Relaxed structures from a DFT study of the aqueous cleavage of the Si-H bond of SiH(SiH3)2-H (a cluster model of silicon) by HF2⁻; 1 further explicit water

They can include metastable forms and fragments. Learned potentials proposed many of the starting structures.

The reactants' complex (2 F, 11 H, 1 O and 3 Si atoms, charge -1, singlet), relaxed in B3LYP-D4 in a continuum of water:
17
pbc="F F F"
Si 1.305 -1.586 -0.928
Si 0.711 -0.496 1.064
Si 1.367 1.756 0.984
H -0.75 -0.617 1.307
F -1.941 0.994 -1.274
F -2.146 2.224 0.66
O -2.435 -1.585 -1.146
H 0.753 -0.871 -2.107
H 0.816 -2.99 -0.949
H 2.788 -1.608 -1.052
H 1.416 -1.157 2.198
H 0.9 2.407 -0.266
H 0.853 2.521 2.15
H 2.855 1.821 1.008
H -2.042 1.652 -0.234
H -2.215 -1.853 -0.242
H -2.235 -0.614 -1.172

The products' complex (2 F, 11 H, 1 O and 3 Si atoms, charge -1, singlet), relaxed in B3LYP-D4 in a continuum of water:
17
pbc="F F F"
Si 2.059 -0.985 0.759
Si -0.126 -0.133 0.925
Si -0.912 1.357 -0.718
H 2.321 2.358 -0.035
F -0.585 -1.493 -0.283
F 0.289 1.125 2.085
O -3.134 -2.054 -0.873
H 3.077 -0.25 1.564
H 2.53 -0.963 -0.655
H 2.116 -2.413 1.195
H -1.091 -0.747 1.878
H -2.349 1.099 -1.034
H -0.168 1.172 -1.998
H -0.803 2.8 -0.358
H -3.535 -1.19 -1.05
H 2.506 2.164 -0.747
H -2.196 -1.845 -0.655

An intermediate (2 F, 11 H, 1 O and 3 Si atoms, charge -1, singlet), relaxed in B3LYP-D4 in a continuum of water:
17
pbc="F F F"
Si -1.706 -1.681 0.142
Si -0.246 -0.505 1.547
Si 0.007 1.799 1.208
H 0.632 -1.233 2.506
F 2.771 1.53 -2.763
F 1.249 -0.844 0.259
O 0.945 0.063 -2.098
H -1.147 -2.199 -1.138
H -2.291 -2.854 0.858
H -2.859 -0.801 -0.215
H -1.392 -0.257 2.575
H -1.301 2.378 0.779
H 0.358 2.481 2.49
H 1.021 2.229 0.205
H 1.074 -0.32 -1.174
H 0.858 -0.697 -2.692
H 2.026 0.912 -2.488
